Relaxed surfaces of Rb2ZrO3 (Pnma)

Miller indices refer to the conventional cell with roughly a = 5.9 Å, b = 10.8 Å, c = 7.4 Å. A slab's termination, or an adsorbate's site, needn't be the most stable one. Unless it was free, the lattice is the bulk crystal's, which may come from another functional.

A (011) slab (24 O, 16 Rb and 8 Zr atoms), relaxed in r2SCAN with the first 16 atoms held:
48
Lattice="5.9011 0 0 0 13.066 0 0 0 27.819" pbc="T T F"
O 2.988 4.561 11.672
O 5.863 11.094 11.672
Rb 1.518 2.044 12.054
Rb 1.432 8.577 12.054
O 4.201 0.54 12.969
O 4.651 7.073 12.969
Rb 4.469 3.225 13.78
Rb 4.383 9.758 13.78
Rb 1.432 5.675 14.039
Rb 1.518 12.208 14.039
O 1.25 1.827 14.85
O 1.7 8.36 14.85
Rb 4.469 0.323 15.765
Rb 4.383 6.856 15.765
O 2.913 4.34 16.147
O 0.038 10.873 16.147
Rb 1.438 1.376 8.118
Rb 1.512 7.909 8.118
O 1.609 3.9 8.95
O 1.342 10.433 8.95
Rb 4.405 2.813 9.789
Rb 4.446 9.346 9.789
O 2.892 0.181 10.081
O 0.059 6.714 10.081
O 0.003 0.24 10.166
O 2.947 6.773 10.166
Zr 1.524 5.201 10.357
Zr 1.426 11.734 10.357
Zr 4.483 6.032 11.372
Zr 4.369 12.565 11.372
O 0.016 4.504 11.605
O 2.935 11.037 11.605
O 5.886 4.397 16.215
O 2.966 10.93 16.215
Zr 1.418 2.868 16.448
Zr 1.532 9.401 16.448
Zr 4.377 3.7 17.462
Zr 4.475 10.233 17.462
O 2.954 2.127 17.653
O 5.842 2.187 17.738
O 3.009 8.72 17.738
O 5.898 8.66 17.653
Rb 1.496 6.088 18.03
Rb 1.455 12.621 18.03
O 4.293 5.001 18.869
O 4.559 11.534 18.869
Rb 4.389 0.992 19.701
Rb 4.463 7.525 19.701

A (110) slab (24 O, 16 Rb and 8 Zr atoms), relaxed in r2SCAN:
48
Lattice="7.3771 0 0 0 12.2931 0 0 0 25.4281" pbc="T T F"
Rb 2.555 3.992 7.713
Rb 4.83 10.135 7.702
O 2.114 1.337 8.163
O 5.268 7.481 8.161
O 0.617 5.626 8.886
O 6.766 11.768 8.872
Zr 6.082 5.947 9.008
Zr 1.299 12.093 9.002
O 2.397 10.4 9.346
Rb 4.74 1.308 9.417
O 4.989 4.252 9.351
Rb 2.643 7.462 9.412
Rb 0.866 3.042 10.624
Rb 6.511 9.194 10.623
O 1.659 0.175 10.944
O 5.715 6.325 10.947
Zr 4.806 4.484 11.472
Zr 2.576 10.632 11.469
O 4.441 10.691 11.749
O 2.941 4.53 11.755
O 5.583 2.666 11.957
O 1.801 8.814 11.955
Rb 0.757 6.067 12.335
Rb 6.629 12.213 12.346
Rb 2.94 1.496 13.082
Rb 4.446 7.642 13.093
O 5.49 4.896 13.473
O 1.895 11.043 13.471
O 0.752 3.018 13.679
O 6.63 9.179 13.674
Zr 6.265 3.077 13.96
Zr 1.117 9.226 13.956
O 5.347 1.241 14.484
O 2.026 7.384 14.481
Rb 2.822 4.515 14.805
Rb 4.555 10.667 14.804
Rb 1.052 0.109 16.012
Rb 6.332 6.248 16.016
O 6.085 3.309 16.082
O 1.301 9.458 16.077
Zr 4.988 1.617 16.426
Zr 2.393 7.762 16.42
O 4.306 8.084 16.542
O 3.077 1.941 16.557
O 5.802 0.079 17.266
O 1.58 6.228 17.267
Rb 1.141 3.574 17.726
Rb 6.244 9.718 17.715

A (010) slab (12 O, 8 Rb and 4 Zr atoms), relaxed in r2SCAN:
24
Lattice="5.9011 0 0 0 7.3771 0 0 0 24.8081" pbc="T T F"
Rb 1.625 4.252 7.976
Rb 4.575 6.814 7.976
O 2.963 1.715 8.417
O 0.013 1.973 8.417
O 4.118 4.428 9.614
O 1.167 6.638 9.614
Zr 1.416 1.171 9.695
Zr 4.366 2.518 9.695
O 2.91 1.794 11.058
O 5.86 1.894 11.058
Rb 1.526 4.503 11.473
Rb 4.476 6.563 11.473
Rb 1.425 0.814 13.336
Rb 4.376 2.874 13.336
O 0.041 5.483 13.75
O 2.992 5.583 13.75
Zr 1.535 4.86 15.114
Zr 4.485 6.206 15.114
O 4.734 0.74 15.194
O 1.783 2.949 15.194
O 5.888 5.404 16.391
O 2.938 5.662 16.391
Rb 1.326 0.563 16.832
Rb 4.276 3.125 16.832

A (111) slab (36 O, 24 Rb and 12 Zr atoms), relaxed in r2SCAN with the first 28 atoms held:
72
Lattice="9.447 0 0 3.6862 11.7274 0 0 0 28.2095" pbc="T T F"
Rb 3.415 2.038 11.723
Rb 9.928 7.875 11.784
Rb 6.891 5.663 12.188
Rb 3.958 11.5 12.249
O 6.947 10.96 12.452
O 9.873 5.044 12.574
Rb 3.415 5.271 13.105
Rb 9.928 11.108 13.166
Zr 6.594 9.111 13.367
Zr 9.389 3.205 13.465
O 11.802 9.038 13.539
O 7.937 1.702 13.571
O 5.197 7.559 13.585
O 4.954 3.036 13.862
O 8.179 8.692 14.348
O 7.937 4.168 14.625
O 5.197 10.026 14.639
O 1.331 2.69 14.671
Zr 3.744 8.522 14.745
Zr 6.539 2.617 14.843
Rb 3.205 0.619 15.043
Rb 9.718 6.456 15.105
O 3.26 6.683 15.635
O 6.187 0.767 15.758
Rb 9.176 0.227 15.961
Rb 6.242 6.064 16.022
Rb 3.205 3.852 16.425
Rb 9.718 9.69 16.487
O 6.789 0.686 8.049
Rb 4.019 1.373 8.043
O 3.971 6.495 8.131
Rb 10.604 7.254 8.126
Rb 9.702 0.975 8.773
Rb 6.776 6.9 8.776
O 2.205 3.596 9.224
O 8.877 9.449 9.206
Zr 10.221 10.999 9.31
Zr 3.586 5.096 9.38
O 6.047 11.133 9.443
O 8.739 5.167 9.667
O 11.86 10.56 10.212
O 5.104 4.567 10.44
Rb 6.963 2.583 10.495
Zr 7.392 10.344 10.509
O 5.221 0.122 10.568
Zr 10.216 4.444 10.607
O 2.248 5.998 10.572
Rb 4.006 8.418 10.654
O 6.886 8.517 11.344
O 9.794 2.615 11.453
O 3.339 9.113 16.757
O 6.247 3.211 16.866
Rb 9.127 3.309 17.556
O 10.886 5.73 17.638
Zr 2.917 7.283 17.603
O 7.912 11.605 17.641
Zr 5.741 1.383 17.701
Rb 6.17 9.145 17.715
O 8.03 7.16 17.769
O 1.273 1.167 17.998
O 4.394 6.56 18.543
O 7.086 0.595 18.767
Zr 9.547 6.631 18.83
Zr 2.912 0.729 18.899
O 4.256 2.278 19.004
O 10.928 8.131 18.986
Rb 6.357 4.827 19.434
Rb 3.431 10.752 19.437
Rb 2.529 4.474 20.084
O 9.163 5.232 20.079
Rb 9.114 10.354 20.166
O 6.344 11.042 20.16

A (120) slab (36 O, 24 Rb and 12 Zr atoms), relaxed in r2SCAN:
72
Lattice="7.3771 0 0 0 15.9872 0 0 0 27.8007" pbc="T T F"
Rb 1.47 11.686 7.549
O 6.104 12.043 7.971
O 3.163 13.674 8.111
O 5.872 15.572 8.098
Zr 5.09 13.792 8.253
Rb 6.294 2.273 8.524
Rb 1.243 15.454 8.697
Rb 4.368 6.965 9.303
O 1.592 2.117 9.713
O 4.46 4.036 9.723
O 1.755 5.636 9.781
Zr 2.555 3.895 10.038
O 5.415 9.475 9.996
Zr 6.148 11.379 9.972
O 0.651 11.198 10.212
O 5.369 13.386 10.182
Rb 0.819 8.271 10.499
Rb 4.606 0.188 10.72
Rb 2.805 12.707 11.063
Rb 6.613 4.775 11.304
O 1.828 15.626 11.679
Zr 1.2 1.584 11.767
O 6.686 1.771 11.828
O 2.162 3.497 11.967
O 5.728 7.365 12.041
Zr 4.893 9.286 12.04
O 5.501 11.252 12.003
O 2.999 9.038 12.189
Rb 6.626 13.92 12.544
Rb 2.899 6.176 12.79
Rb 0.811 10.577 13.191
Rb 4.5 2.622 13.302
O 4.396 15.484 13.54
O 1.847 13.39 13.747
Zr 2.501 15.353 13.709
O 1.756 1.31 13.768
O 5.444 5.224 14.033
Zr 6.19 7.168 14.092
O 5.536 9.132 14.054
O 0.707 7.038 14.26
Rb 0.812 3.913 14.499
Rb 4.499 11.945 14.61
Rb 6.588 0.359 15.011
Rb 2.937 8.602 15.257
O 6.688 13.483 15.611
O 5.851 3.038 15.834
O 1.813 11.27 15.798
Zr 1.204 13.236 15.761
O 2.039 15.157 15.76
O 2.998 4.763 15.973
Zr 4.888 4.951 16.034
O 5.517 6.895 16.121
Rb 2.925 1.759 16.497
Rb 6.493 9.815 16.738
Rb 0.917 6.347 17.081
Rb 4.508 14.251 17.301
O 1.681 9.136 17.619
O 4.34 11.324 17.589
Zr 6.244 2.64 17.762
Zr 2.459 11.143 17.829
O 1.727 13.047 17.805
O 5.443 0.899 18.02
O 0.771 2.499 18.078
O 5.28 4.418 18.088
Rb 0.679 15.556 18.497
Rb 4.931 7.068 19.103
Rb 2.605 4.261 19.277
Zr 1.402 8.73 19.548
O 2.184 6.95 19.703
O 6.852 8.848 19.689
O 2.416 10.479 19.83
Rb 5.159 10.836 20.252

A (231) slab (60 O, 40 Rb and 20 Zr atoms), relaxed in r2SCAN with the first 48 atoms held:
120
Lattice="14.3368 0 0 5.163 15.0285 0 0 0 26.4535" pbc="T T F"
Zr 16.826 12.897 11.188
Rb 3.639 2.559 11.349
Zr 7.02 5.456 11.289
O 5.779 7.141 11.335
O 12.979 7.101 11.279
Rb 10.08 7.588 11.301
O 15.499 14.519 11.314
Rb 0.295 0.12 11.365
Rb 13.354 10.119 11.412
O 8.299 14.559 11.37
O 15.911 11.281 11.635
O 5.976 4.007 11.967
O 12.157 1.932 12.308
O 7.385 9.686 12.64
Rb 14.494 3.38 12.926
Rb 3.501 5.818 12.91
O 14.996 6.408 12.905
Rb 9.942 10.848 12.862
O 17.517 13.826 12.94
Zr 11.112 0.483 12.986
O 7.797 6.448 12.961
Rb 13.216 13.378 12.973
O 10.317 13.866 12.996
Zr 6.47 8.07 13.087
Zr 13.03 6.959 13.367
O 1.983 1.203 13.514
O 9.183 1.162 13.458
Rb 6.284 1.65 13.48
O 4.503 8.621 13.549
O 11.703 8.58 13.493
Rb 15.999 9.21 13.543
Rb 5.006 11.649 13.528
Zr 8.387 14.546 13.468
Rb 9.558 4.18 13.591
O 12.115 5.342 13.813
O 7.343 13.097 14.146
O 13.524 11.022 14.487
O 3.589 3.748 14.819
Rb 6.146 4.91 15.041
O 4.001 0.51 15.14
O 11.2 0.469 15.083
O 13.721 7.887 15.119
Rb 15.861 12.47 15.104
Rb 19.205 14.909 15.089
Rb 9.42 7.44 15.152
O 6.521 7.928 15.175
Zr 12.48 9.573 15.165
Zr 2.674 2.131 15.265
O 5.346 14.018 8.349
Rb 2.484 0.241 8.404
Rb 12.26 7.681 8.375
Rb 5.719 2.709 8.544
O 9.724 3.149 8.509
O 3.021 3.433 8.472
O 9.889 6.516 8.501
O 5.303 10.655 8.528
O 12.706 10.923 8.537
Rb 12.38 0.989 8.66
Rb 7.681 8.59 8.678
Rb 15.494 10.201 8.683
Zr 4.473 12.385 8.815
Zr 8.965 4.88 8.897
O 14.408 5.559 9.022
O 16.781 12.743 9.061
O 9.816 13.151 9.073
Rb 13.906 13.504 9.106
Zr 15.594 3.896 9.194
O 6.938 5.22 9.163
Rb 4.087 6.099 9.15
Zr 10.964 11.464 9.262
O 14.57 2.358 9.679
O 9.865 10.003 9.841
O 16.007 8.011 10.315
O 6.037 0.667 10.518
Rb 11.975 4.152 10.58
Rb 7.388 11.68 10.582
Rb 8.631 1.832 10.757
Zr 14.927 6.521 10.815
Rb 4.033 9.404 10.807
O 4.499 12.413 10.827
O 1.845 4.782 10.896
O 9 4.828 10.908
O 11.602 12.381 10.926
Zr 10.261 14.073 10.903
O 7.898 2.647 15.527
O 10.499 10.2 15.545
Zr 9.239 0.956 15.551
O 15.001 2.615 15.626
Rb 15.466 5.624 15.647
Zr 4.573 8.508 15.638
O 17.655 10.247 15.558
Rb 10.868 13.197 15.697
Rb 12.112 3.349 15.871
Rb 7.525 10.877 15.873
O 13.463 14.362 15.936
O 3.493 7.018 16.139
O 9.635 5.025 16.613
O 4.93 12.671 16.775
Zr 8.535 3.564 17.192
Rb 5.594 1.525 17.348
Rb 15.413 8.93 17.303
O 12.561 9.808 17.291
Zr 3.905 11.132 17.259
O 9.684 1.878 17.381
O 2.719 2.285 17.393
O 5.092 9.47 17.431
Zr 15.027 2.643 17.639
Zr 10.535 10.148 17.556
Rb 4.006 4.827 17.771
Rb 11.818 6.438 17.775
Rb 7.12 14.04 17.793
O 6.794 4.106 17.916
O 14.197 4.373 17.925
O 9.775 11.88 17.944
Rb 13.78 12.32 17.909
O 9.611 8.512 17.953
O 16.478 11.596 17.981
Rb 17.016 14.787 18.05
O 14.154 1.011 18.105
Rb 7.24 7.348 18.078

A (130) slab (48 O, 32 Rb and 16 Zr atoms), relaxed in r2SCAN with the first 42 atoms held:
96
Lattice="7.3771 0 0 0 20.7294 0 0 0 27.4401" pbc="T T F"
Rb 2.89 1.784 11.429
Rb 2.89 8.653 11.362
Zr 2.489 15.605 11.382
Rb 4.487 18.945 11.406
O 2.984 4.99 11.535
Zr 4.888 5.124 11.453
Rb 4.487 12.076 11.473
O 5.473 7.108 11.815
O 1.785 17.537 11.776
O 5.473 0.672 12.594
O 1.785 11.102 12.555
O 6.673 13.219 12.836
Rb 0.798 6.134 12.897
Zr 1.199 13.085 12.917
Rb 6.579 16.425 12.941
Zr 6.178 2.604 12.988
Rb 6.579 9.556 13.008
Rb 0.798 19.994 12.964
O 0.704 2.47 13.07
O 1.904 15.017 13.311
O 5.592 4.588 13.35
O 1.904 8.582 14.09
O 5.592 18.882 14.129
Rb 2.89 3.614 14.432
O 4.393 10.699 14.371
Zr 4.888 0.084 14.523
Rb 4.487 7.036 14.543
Zr 2.489 10.566 14.452
Rb 4.487 13.905 14.476
Rb 2.89 17.474 14.499
O 2.984 20.68 14.605
O 1.785 12.497 14.846
O 5.473 2.068 14.885
O 1.785 6.062 15.625
O 5.473 16.362 15.664
O 6.673 8.18 15.906
Rb 0.798 1.094 15.967
Zr 1.199 8.046 15.987
Rb 6.579 11.385 16.011
Rb 0.798 14.954 16.034
Rb 6.579 4.516 16.078
Zr 6.178 18.294 16.058
Rb 6.026 18.947 7.403
Rb 1.351 8.475 7.502
O 1.448 19.13 7.932
O 5.923 8.658 7.99
O 4.4 0.223 8.318
Rb 4.397 3.194 8.386
O 2.982 10.451 8.448
Rb 3.07 13.602 8.425
Zr 2.477 0.041 8.551
Zr 4.915 10.325 8.595
O 1.742 1.842 8.681
O 5.629 12.134 8.672
O 5.519 5.723 9.517
O 1.796 16.174 9.461
Rb 0.802 4.365 9.803
Zr 1.236 18.11 9.813
Rb 6.633 0.692 9.943
Zr 6.108 7.648 9.87
Rb 0.721 11.132 9.933
Rb 6.585 14.697 9.872
O 0.623 7.651 10.046
O 6.728 18.238 9.958
O 5.32 9.612 10.418
O 2.126 20.02 10.371
O 5.602 3.193 11.039
O 1.85 13.627 10.988
O 4.391 15.555 11.379
O 0.702 18.345 16.061
O 1.913 9.976 16.401
O 5.539 20.272 16.453
O 1.631 3.558 17.022
O 5.815 13.879 17.069
O 4.311 5.519 17.394
Rb 4.409 2.038 17.507
Rb 2.944 12.478 17.497
O 3.039 15.661 17.482
Zr 2.419 5.522 17.57
Rb 4.49 8.805 17.637
Zr 4.925 15.79 17.628
Rb 2.896 19.202 17.568
O 1.83 7.447 17.923
O 5.484 17.725 17.979
O 1.941 1.036 18.768
Zr 1.226 2.845 18.845
O 5.431 11.328 18.759
Zr 6.166 13.129 18.889
O 6.67 2.719 18.992
Rb 6.758 20.297 19.015
Rb 0.708 9.976 19.054
O 0.711 12.946 19.122
O 2.235 4.512 19.45
O 5.137 14.769 19.508
Rb 5.039 4.695 19.938
Rb 2.337 14.952 20.037

A (121) slab (36 O, 24 Rb and 12 Zr atoms), relaxed in r2SCAN with the first 30 atoms held:
72
Lattice="9.447 0 0 -2.0746 14.1859 0 0 0 26.584" pbc="T T F"
O 7.937 3.822 11.53
O 6.947 10.954 11.485
Rb 3.958 11.53 11.453
O 6.187 0.238 11.596
O 5.197 7.369 11.551
Rb 7.101 13.848 11.628
Zr 6.594 8.915 11.806
O 2.355 8.794 11.948
Rb 0.481 10.882 12.211
O 8.179 8.222 12.617
Rb 0.271 5.863 12.672
Zr 3.744 7.942 12.945
Rb 3.205 2.983 13.154
O 3.26 5.921 13.246
O 6.187 2.277 13.338
O 5.197 9.409 13.293
O 2.176 12.975 13.291
Rb 6.242 5.215 13.43
Zr 5.703 0.256 13.639
Rb -0.271 2.335 13.912
O -0.806 14.162 13.967
Rb 6.891 11.502 14.373
O 5.017 13.59 14.636
Zr 0.778 13.469 14.778
O 4.25 0.829 15.033
O 3.26 7.96 14.988
Rb 0.271 8.536 14.956
O 1.51 4.376 15.054
Rb 3.415 10.854 15.131
O 0.426 11.43 15.099
O 0.987 13.691 7.699
Rb 0.324 0.046 7.83
O -0.472 10.484 8.094
Rb 4.397 9.647 8.382
Zr 0.83 11.968 8.523
Rb 3.993 13.794 8.529
O 6.065 11.913 8.603
O 2.546 11.369 9.176
O 0.279 5.177 9.539
Zr 7.465 10.934 9.462
O 7.988 1.884 9.653
Rb 6.896 6.015 9.692
O 6.953 8.936 9.728
Rb 0.483 8.179 9.755
O -0.508 12.417 9.978
Zr -0.139 3.379 10.182
Rb 3.169 5.092 10.426
Rb 3.213 0.621 10.605
O 4.947 3.021 10.584
O 1.344 2.653 11.163
Zr 6.532 2.243 11.253
Zr 2.915 5.955 15.331
O 8.103 5.545 15.421
O 4.5 5.177 16
Rb 6.234 7.577 15.979
Rb 6.278 3.106 16.158
Zr 0.139 4.819 16.402
O 7.881 9.967 16.606
Rb 8.964 0.019 16.829
Rb 2.551 2.183 16.892
O 1.459 6.314 16.931
O 0.419 13.448 16.856
O -0.279 3.021 17.045
Zr -0.092 11.45 17.122
O 4.827 11.015 17.408
O 1.308 10.471 17.981
Rb 3.38 8.59 18.055
Zr 6.542 10.416 18.061
Rb 2.975 12.737 18.202
O -1.603 11.9 18.49
Rb -0.324 8.152 18.754
O 6.385 8.693 18.885
